Relaxed point defects in AlTaO4 (Pbcn)

Each is one defect in a periodic cell, named by the atoms that it adds and removes. Nearby atoms may have rearranged, and its site needn't be the most stable one. Unless it was free, the lattice is the bulk crystal's, which may come from another functional.

F in place of one O atom (Al32FO127Ta32, charge +1), loosely relaxed in r2SCAN:
192
Lattice="-8.9454 0 -9.5181 -8.9454 0 9.5181 -8.9454 11.2861 0" pbc="T T T"
Al -8.991 0.726 -8.377
Ta -15.657 9.376 -8.327
O -9.921 2.088 -7.515
O -14.609 4.995 -7.505
O -14.65 7.753 -7.523
O -18.91 10.65 -7.498
F -7.895 0.628 -6.788
O -12.178 3.521 -6.755
O -12.22 6.284 -6.771
O -16.894 9.183 -6.741
Ta -11.185 1.898 -5.941
Al -15.647 4.904 -5.948
Al -11.176 4.91 -5.948
Ta -17.888 7.516 -5.949
Ta -13.415 7.538 -5.948
Al -17.965 10.476 -5.91
O -9.962 0.632 -5.147
O -5.517 0.655 -5.137
O -14.637 3.528 -5.146
O -10.164 3.529 -5.147
O -14.612 6.286 -5.125
O -10.141 6.289 -5.123
O -18.928 9.134 -5.134
O -14.428 9.177 -5.148
O -12.397 2.106 -4.37
O -7.93 2.1 -4.398
O -16.691 4.997 -4.395
O -12.218 4.996 -4.394
O -16.665 7.753 -4.375
O -12.194 7.758 -4.373
O -21.319 10.641 -4.393
O -16.85 10.642 -4.428
Al -13.417 0.729 -3.567
Al -8.939 0.729 -3.58
Al -4.467 0.735 -3.567
Ta -13.417 3.75 -3.568
Ta -8.957 3.753 -3.563
Al -15.653 6.376 -3.571
Al -11.186 6.382 -3.572
Ta -15.652 9.392 -3.577
Ta -11.185 9.394 -3.57
Ta -20.142 9.384 -3.546
O -14.426 2.11 -2.766
O -9.951 2.112 -2.778
O -5.482 2.119 -2.78
O -19.12 7.752 -2.759
O -14.644 7.759 -2.771
O -10.172 7.759 -2.768
O -18.927 10.642 -2.754
O -14.458 10.648 -2.752
O -19.084 4.995 -2.737
O -14.613 4.998 -2.744
O -10.141 5.005 -2.746
O -23.403 10.641 -2.741
O -12.378 0.643 -2.011
O -7.9 0.645 -2.028
O -3.431 0.651 -2.014
O -16.668 3.528 -1.988
O -12.19 3.533 -1.992
O -7.718 3.525 -2.002
O -16.693 6.288 -2.015
O -12.221 6.291 -2.015
O -7.749 6.281 -2.016
O -21.357 9.175 -1.98
O -16.88 9.179 -2.001
O -12.408 9.181 -1.994
Ta -15.653 1.895 -1.194
Ta -11.183 1.9 -1.191
Ta -6.715 1.893 -1.184
Al -20.094 4.928 -1.165
Al -15.656 4.91 -1.191
Al -11.182 4.913 -1.19
Al -6.712 4.906 -1.192
Ta -22.365 7.532 -1.184
Ta -17.884 7.546 -1.19
Ta -13.419 7.545 -1.195
Ta -8.947 7.534 -1.194
Al -22.37 10.555 -1.183
Al -17.89 10.556 -1.195
Al -13.42 10.554 -1.19
O -14.462 0.645 -0.362
O -9.984 0.647 -0.37
O -5.507 0.647 -0.369
O -1.049 0.617 -0.382
O -19.103 3.523 -0.379
O -14.647 3.529 -0.385
O -10.171 3.533 -0.388
O -5.691 3.53 -0.395
O -19.075 6.293 -0.352
O -14.612 6.288 -0.37
O -10.142 6.286 -0.364
O -5.67 6.28 -0.365
O -23.379 9.173 -0.381
O -18.902 9.179 -0.391
O -14.426 9.176 -0.39
O -9.949 9.172 -0.384
O -16.878 2.089 0.406
O -12.414 2.116 0.388
O -7.933 2.111 0.382
O -3.451 2.109 0.386
O -21.155 4.997 0.373
O -16.692 4.995 0.367
O -12.223 5.006 0.364
O -7.748 4.992 0.362
O -7.722 7.748 0.39
O -21.139 7.754 0.389
O -16.66 7.762 0.383
O -12.185 7.763 0.389
O -21.331 10.645 0.371
O -16.848 10.646 0.36
O -12.371 10.642 0.366
O -25.801 10.65 0.384
Al -13.426 0.733 1.193
Al -8.946 0.73 1.187
Al -4.47 0.733 1.189
Ta -17.884 3.742 1.19
Ta -8.948 3.749 1.193
Ta -4.47 3.746 1.187
Ta -13.415 3.756 1.179
Al -20.123 6.381 1.198
Al -15.651 6.386 1.179
Al -11.178 6.379 1.193
Al -6.708 6.369 1.189
Ta -20.127 9.393 1.187
Ta -15.653 9.395 1.193
Ta -11.182 9.383 1.186
O -14.443 2.105 2.001
O -9.96 2.11 1.991
O -5.478 2.112 1.99
O -19.079 4.992 2.018
O -14.617 5.003 2.014
O -10.144 4.998 2.017
O -19.119 7.761 1.995
O -14.639 7.759 1.99
O -10.166 7.754 1.994
O -23.428 10.649 2.023
O -18.932 10.645 2.014
O -14.452 10.645 2.014
O -12.385 0.647 2.747
O -7.906 0.647 2.743
O -3.424 0.647 2.743
O -16.701 6.305 2.729
O -12.22 6.288 2.746
O -7.746 6.274 2.742
O -16.655 3.534 2.772
O -12.203 3.531 2.764
O -7.718 3.528 2.765
O -21.358 9.175 2.764
O -16.879 9.181 2.767
O -12.4 9.178 2.769
Ta -11.181 1.899 3.562
Ta -6.707 1.895 3.568
Al -11.189 4.906 3.569
Al -15.677 4.972 3.552
Ta -13.412 7.543 3.569
Ta -17.9 7.553 3.575
Al -22.363 10.55 3.564
Al -17.89 10.559 3.569
Al -13.415 10.555 3.57
Ta -15.529 2.063 3.667
O -9.988 0.649 4.396
O -5.508 0.645 4.394
O -10.174 3.529 4.373
O -14.623 3.562 4.365
O -14.618 6.294 4.392
O -10.143 6.276 4.399
O -18.903 9.18 4.369
O -14.425 9.177 4.371
O -7.934 2.112 5.149
O -16.689 4.993 5.118
O -12.221 4.991 5.13
O -16.665 7.754 5.148
O -16.85 10.643 5.125
O -21.327 10.65 5.123
O -12.416 2.129 5.152
O -12.2 7.747 5.157
Al -8.946 0.733 5.949
Ta -8.941 3.746 5.945
Ta -15.65 9.389 5.944
Ta -13.355 3.75 6.042
Al -15.653 6.377 5.951
Al -11.178 6.376 5.955
O -9.962 2.112 6.758
O -14.612 4.997 6.77
O -14.641 7.753 6.755
O -18.927 10.638 6.772
O -7.908 0.642 7.507
O -12.218 6.278 7.512
O -16.872 9.168 7.53
O -12.177 3.548 7.565
Ta -11.17 1.882 8.337
Al -17.877 10.535 8.319
